Relaxed crystal structures

GeB4O7 (Pmn21), relaxed in HSE06:
{"group": "Pmn2_1", "cell": {"a": 10.706, "b": 4.489, "c": 4.212}, "sites": [["Ge", "2a", 0, 0.1208, 0.98], ["O", "2a", 0, 0.7747, 0.2812], ["O", "4b", 0.351, 0.8652, 0.8305], ["O", "4b", 0.3672, 0.2319, 0.2441], ["O", "4b", 0.22, 0.6261, 0.2411], ["B", "4b", 0.3739, 0.1738, 0.9144], ["B", "4b", 0.2459, 0.6705, 0.8862]]}

Na3BO3 (P63/m), relaxed in HSE06:
{"group": "P6_3/m", "cell": {"a": 6.432, "c": 4.783}, "sites": [["B", "2c", "1/3", "2/3", 0.25], ["O", "6h", 0.5623, 0.6952, 0.25], ["Na", "6h", 0.9009, 0.6367, 0.25]]}

Na3BO4 (P21/c), relaxed in HSE06:
{"group": "P2_1/c", "cell": {"a": 5.742, "b": 8.632, "c": 10.557, "beta": 131.45}, "sites": [["Na", "4e", 0.1671, 0.0983, 0.4731], ["Na", "4e", 0.2144, 0.5127, 0.4721], ["Na", "4e", 0.4563, 0.2246, 0.2679], ["B", "4e", 0.2471, 0.6936, 0.892], ["O", "4e", 0.0765, 0.6943, 0.9379], ["O", "4e", 0.1928, 0.5553, 0.7991], ["O", "4e", 0.5405, 0.2018, 0.0688], ["O", "4e", 0.3633, 0.538, 0.7422]]}

Na6(BO4)(BO3) (P-1), relaxed in HSE06:
{"group": "P-1", "cell": {"a": 5.638, "b": 8.22, "c": 10.259, "alpha": 88.13, "beta": 129.54, "gamma": 92.24}, "sites": [["Na", "2i", 0.0501, 0.1122, 0.4103], ["Na", "2i", 0.1979, 0.3969, 0.9975], ["Na", "2i", 0.2054, 0.5251, 0.4592], ["Na", "2i", 0.2123, 0.9884, 0.9728], ["Na", "2i", 0.4422, 0.2023, 0.2965], ["Na", "2i", 0.4391, 0.2604, 0.7478], ["B", "2i", 0.2472, 0.6989, 0.8813], ["B", "2i", 0.2794, 0.8317, 0.3749], ["O", "2i", 0.1067, 0.6996, 0.9489], ["O", "2i", 0.2148, 0.5458, 0.8075], ["O", "2i", 0.412, 0.8207, 0.88], ["O", "2i", 0.3522, 0.5382, 0.7267], ["O", "2i", 0.0783, 0.8367, 0.4097], ["O", "2i", 0.2531, 0.9324, 0.2559], ["O", "2i", 0.5193, 0.7211, 0.4667]]}

Rb3BO4 (P21/c), relaxed in HSE06:
{"group": "P2_1/c", "cell": {"a": 6.97, "b": 10.077, "c": 12.811, "beta": 136.44}, "sites": [["Rb", "4e", 0.1426, 0.0908, 0.4387], ["Rb", "4e", 0.2223, 0.5149, 0.4749], ["Rb", "4e", 0.4331, 0.2103, 0.2758], ["B", "4e", 0.2535, 0.7034, 0.8621], ["O", "4e", 0.1178, 0.6962, 0.901], ["O", "4e", 0.2507, 0.5751, 0.8073], ["O", "4e", 0.389, 0.8071, 0.8734], ["O", "4e", 0.3483, 0.5688, 0.7383]]}

Rb3B3O7 (P-1), relaxed in HSE06:
{"group": "P-1", "cell": {"a": 8.335, "b": 8.844, "c": 8.06, "alpha": 112.99, "beta": 107.65, "gamma": 110.4}, "sites": [["Rb", "2i", 0.8221, 0.7181, 0.2414], ["Rb", "2i", 0.6832, 0.2486, 0.8282], ["Rb", "2i", 0.2609, 0.8151, 0.6684], ["B", "2i", 0.1551, 0.3224, 0.2759], ["B", "2i", 0.3594, 0.2349, 0.1477], ["B", "2i", 0.2564, 0.1218, 0.3607], ["O", "2i", 0.3545, 0.1338, 0.2472], ["O", "2i", 0.2554, 0.334, 0.171], ["O", "2i", 0.1473, 0.2143, 0.3617], ["O", "2i", 0.4499, 0.2385, 0.0416], ["O", "2i", 0.2611, 0.0332, 0.4573], ["O", "2i", 0.0532, 0.4114, 0.3081], ["O", "2i", 1.0463, 0.5273, 0.2244]]}

Na4B2O5 (C2/c), relaxed in r2SCAN:
{"group": "C2/c", "cell": {"a": 11.228, "b": 7.532, "c": 6.892, "beta": 106.95}, "sites": [["Na", "8f", 0.1484, 0.8462, 0.0801], ["Na", "4e", 0, 0.5258, 0.25], ["Na", "4c", 0.25, 0.25, 0], ["B", "8f", 0.0917, 0.1731, 0.1826], ["O", "4e", 0, 0.0784, 0.25], ["O", "8f", 0.0511, 0.2977, 0.0373], ["O", "8f", 0.2117, 0.1209, 0.2691]]}

Na4B2O5 (C2/c), relaxed in HSE06:
{"group": "C2/c", "cell": {"a": 11.29, "b": 7.614, "c": 6.934, "beta": 106.71}, "sites": [["Na", "8f", 0.1491, 0.8476, 0.0788], ["Na", "4e", 0, 0.5269, 0.25], ["Na", "4c", 0.25, 0.25, 0], ["B", "8f", 0.0906, 0.1766, 0.1813], ["O", "4e", 0, 0.0841, 0.25], ["O", "8f", 0.0504, 0.2982, 0.036], ["O", "8f", 0.2097, 0.1259, 0.2664]]}

Na16B8O21 (P1), relaxed in HSE06:
{"group": "P1", "cell": {"a": 10.6, "b": 8.081, "c": 6.37, "alpha": 89.49, "beta": 108.71, "gamma": 90.03}, "sites": [["Na", "1a", 0.134, 0.037, 0.427], ["Na", "1a", 0.8522, 0.0238, 0.0513], ["Na", "1a", 0.8695, 0.973, 0.5669], ["Na", "1a", 0.1349, 0.9568, 0.9237], ["Na", "1a", 0.6288, 0.5468, 0.417], ["Na", "1a", 0.3623, 0.542, 0.0683], ["Na", "1a", 0.3775, 0.482, 0.5955], ["Na", "1a", 0.635, 0.4662, 0.9267], ["Na", "1a", 0.1249, 0.3243, 0.7336], ["Na", "1a", 0.8338, 0.3367, 0.6762], ["Na", "1a", 0.8584, 0.6759, 0.2312], ["Na", "1a", 0.14, 0.6934, 0.2823], ["Na", "1a", 0.6368, 0.8262, 0.7583], ["Na", "1a", 0.3578, 0.837, 0.7242], ["Na", "1a", 0.3541, 0.1827, 0.2223], ["Na", "1a", 0.6377, 0.1697, 0.2641], ["B", "1a", 0.1102, 0.369, 0.1912], ["B", "1a", 0.9032, 0.3342, 0.2965], ["B", "1a", 0.9059, 0.6578, 0.8293], ["B", "1a", 0.09, 0.6655, 0.6704], ["B", "1a", 0.5866, 0.8378, 0.1558], ["B", "1a", 0.4071, 0.8462, 0.3273], ["B", "1a", 0.404, 0.1705, 0.8256], ["B", "1a", 0.5885, 0.1655, 0.6575], ["O", "1a", -0.0043, 0.4314, 0.2217], ["O", "1a", -0.0047, 0.5715, 0.7389], ["O", "1a", 0.4917, 0.9301, 0.2256], ["O", "1a", 0.4973, 0.083, 0.7462], ["O", "1a", 0.1098, 0.2215, 0.0759], ["O", "1a", 0.9472, 0.19, 0.4007], ["O", "1a", 0.9555, 0.7852, 0.9684], ["O", "1a", 0.0464, 0.8042, 0.5458], ["O", "1a", 0.5426, 0.6997, 0.0335], ["O", "1a", 0.4575, 0.7149, 0.4623], ["O", "1a", 0.4487, 0.3048, 0.9555], ["O", "1a", 0.55, 0.3094, 0.5421], ["O", "1a", 0.2293, 0.4374, 0.2666], ["O", "1a", 0.7823, 0.4028, 0.2687], ["O", "1a", 0.7783, 0.6031, 0.7688], ["O", "1a", 0.2159, 0.6061, 0.7259], ["O", "1a", 0.7122, 0.8973, 0.2107], ["O", "1a", 0.2823, 0.9079, 0.2845], ["O", "1a", 0.2789, 0.1083, 0.7702], ["O", "1a", 0.7075, 0.0912, 0.6883], ["O", "1a", 0.986, 0.1711, 0.9146]]}

K16B8O21 (P1), relaxed in HSE06:
{"group": "P1", "cell": {"a": 11.643, "b": 9.104, "c": 6.933, "alpha": 89.78, "beta": 107.77, "gamma": 90.95}, "sites": [["K", "1a", 0.134, 0.037, 0.427], ["K", "1a", 0.8397, 0.0183, 0.0588], ["K", "1a", 0.8627, 0.9643, 0.5877], ["K", "1a", 0.1409, 0.9499, 0.9291], ["K", "1a", 0.6272, 0.5391, 0.4125], ["K", "1a", 0.3484, 0.5313, 0.086], ["K", "1a", 0.3655, 0.4723, 0.6158], ["K", "1a", 0.6352, 0.457, 0.926], ["K", "1a", 0.1167, 0.3298, 0.7148], ["K", "1a", 0.8336, 0.3392, 0.6935], ["K", "1a", 0.8566, 0.6605, 0.2425], ["K", "1a", 0.1363, 0.6707, 0.275], ["K", "1a", 0.6227, 0.8278, 0.7448], ["K", "1a", 0.3508, 0.8408, 0.7363], ["K", "1a", 0.3536, 0.1693, 0.25], ["K", "1a", 0.6295, 0.1487, 0.2655], ["B", "1a", 0.0871, 0.3342, 0.1985], ["B", "1a", 0.8942, 0.3148, 0.2896], ["B", "1a", 0.9008, 0.6696, 0.8194], ["B", "1a", 0.0784, 0.6753, 0.6792], ["B", "1a", 0.5733, 0.8125, 0.1646], ["B", "1a", 0.4006, 0.8232, 0.3218], ["B", "1a", 0.4053, 0.1786, 0.8345], ["B", "1a", 0.5792, 0.1734, 0.6743], ["O", "1a", 0.9758, 0.388, 0.196], ["O", "1a", 0.9797, 0.6002, 0.7233], ["O", "1a", 0.4832, 0.8888, 0.2291], ["O", "1a", 0.4951, 0.1071, 0.7642], ["O", "1a", 0.097, 0.2162, 0.0722], ["O", "1a", 0.9327, 0.1902, 0.3943], ["O", "1a", 0.947, 0.7802, 0.9537], ["O", "1a", 0.0531, 0.7971, 0.5595], ["O", "1a", 0.536, 0.6943, 0.0397], ["O", "1a", 0.434, 0.6996, 0.436], ["O", "1a", 0.4409, 0.2966, 0.9605], ["O", "1a", 0.5478, 0.2993, 0.564], ["O", "1a", 0.1932, 0.387, 0.3113], ["O", "1a", 0.788, 0.3807, 0.2683], ["O", "1a", 0.7851, 0.6181, 0.7689], ["O", "1a", 0.1899, 0.6165, 0.7509], ["O", "1a", 0.6879, 0.8668, 0.2279], ["O", "1a", 0.2937, 0.8909, 0.2945], ["O", "1a", 0.2922, 0.1194, 0.7764], ["O", "1a", 0.6848, 0.1032, 0.6998], ["O", "1a", 0.9908, 0.1638, 0.9166]]}

Rb16B8O21 (P1), relaxed in HSE06:
{"group": "P1", "cell": {"a": 12.002, "b": 9.56, "c": 7.342, "alpha": 89.08, "beta": 108.2, "gamma": 93.74}, "sites": [["Rb", "1a", 0.134, 0.037, 0.427], ["Rb", "1a", 0.8264, 0.0258, 0.0482], ["Rb", "1a", 0.865, 0.9732, 0.5922], ["Rb", "1a", 0.1424, 0.9427, 0.9353], ["Rb", "1a", 0.6196, 0.5262, 0.3892], ["Rb", "1a", 0.3419, 0.5553, 0.0458], ["Rb", "1a", 0.3609, 0.4731, 0.5897], ["Rb", "1a", 0.6441, 0.4582, 0.9213], ["Rb", "1a", 0.1212, 0.3295, 0.7034], ["Rb", "1a", 0.8391, 0.3434, 0.6926], ["Rb", "1a", 0.8487, 0.6769, 0.2748], ["Rb", "1a", 0.1306, 0.6594, 0.2767], ["Rb", "1a", 0.6337, 0.8147, 0.6911], ["Rb", "1a", 0.3676, 0.8617, 0.7304], ["Rb", "1a", 0.3457, 0.1841, 0.2399], ["Rb", "1a", 0.6246, 0.1428, 0.2684], ["B", "1a", 0.0712, 0.3162, 0.1808], ["B", "1a", 0.8899, 0.3114, 0.2787], ["B", "1a", 0.9115, 0.6837, 0.8196], ["B", "1a", 0.0859, 0.6834, 0.6833], ["B", "1a", 0.5682, 0.8057, 0.1589], ["B", "1a", 0.3966, 0.8205, 0.299], ["B", "1a", 0.4108, 0.199, 0.8403], ["B", "1a", 0.5762, 0.1803, 0.6802], ["O", "1a", 0.9589, 0.3587, 0.1554], ["O", "1a", 0.0183, 0.629, 0.8006], ["O", "1a", 0.4622, 0.8653, 0.1736], ["O", "1a", 0.5081, 0.1365, 0.8023], ["O", "1a", 0.0899, 0.2123, 0.0584], ["O", "1a", 0.9255, 0.1976, 0.3888], ["O", "1a", 0.9259, 0.7839, 0.9559], ["O", "1a", 0.0475, 0.7949, 0.5664], ["O", "1a", 0.5529, 0.7019, 0.0264], ["O", "1a", 0.4285, 0.7031, 0.4069], ["O", "1a", 0.4363, 0.3144, 0.9569], ["O", "1a", 0.5443, 0.2941, 0.5639], ["O", "1a", 0.1695, 0.3653, 0.3104], ["O", "1a", 0.7943, 0.3823, 0.2682], ["O", "1a", 0.8066, 0.6288, 0.7036], ["O", "1a", 0.1879, 0.6223, 0.699], ["O", "1a", 0.6731, 0.8599, 0.274], ["O", "1a", 0.3033, 0.8946, 0.2974], ["O", "1a", 0.3021, 0.1348, 0.7664], ["O", "1a", 0.6709, 0.1065, 0.6901], ["O", "1a", 0.9926, 0.1558, 0.8999]]}

Na6(BO4)(BO3) (Pc), relaxed in HSE06:
{"group": "Pc", "cell": {"a": 5.651, "b": 8.47, "c": 9.578, "beta": 127.13}, "sites": [["Na", "2a", 0.124, 0.8475, 0.454], ["Na", "2a", 0.7909, 0.6464, 0.5165], ["Na", "2a", 0.1814, 0.2427, 0.4285], ["Na", "2a", 0.7568, 0.2311, 0.5024], ["Na", "2a", 0.4161, 0.9822, 0.2641], ["Na", "2a", 0.5256, 0.5255, 0.7059], ["B", "2a", 0.2115, 0.4471, 0.8677], ["B", "2a", 0.7084, 0.0828, 0.1217], ["O", "2a", 0.0328, 0.4514, 0.9164], ["O", "2a", 0.1593, 0.3094, 0.7662], ["O", "2a", 0.4315, 0.5488, 0.9136], ["O", "2a", 0.3612, 0.28, 0.7228], ["O", "2a", 0.9346, 0.0955, 0.1052], ["O", "2a", 0.6782, 0.193, 0.2189], ["O", "2a", 0.4987, 0.9647, 0.0349]]}

Na6(BO4)(BO3) (P21), relaxed in HSE06:
{"group": "P2_1", "cell": {"a": 5.675, "b": 8.414, "c": 9.684, "beta": 128.81}, "sites": [["Na", "2a", 0.1944, 0.118, 0.2136], ["Na", "2a", 0.8824, 0.9135, 0.2869], ["Na", "2a", 0.221, 0.5181, 0.1876], ["Na", "2a", 0.7985, 0.4967, 0.2562], ["Na", "2a", 0.432, 0.2336, 0.0237], ["Na", "2a", 0.5528, 0.7852, 0.4622], ["B", "2a", 0.2263, 0.7045, 0.6378], ["B", "2a", 0.7183, 0.346, 0.8894], ["O", "2a", 0.0586, 0.7024, 0.6923], ["O", "2a", 0.1751, 0.5676, 0.5347], ["O", "2a", 0.4385, 0.8119, 0.6824], ["O", "2a", 0.3537, 0.5525, 0.4749], ["O", "2a", 0.9413, 0.3495, 0.8706], ["O", "2a", 0.6956, 0.4689, -0.0237], ["O", "2a", 0.5068, 0.224, 0.8141]]}
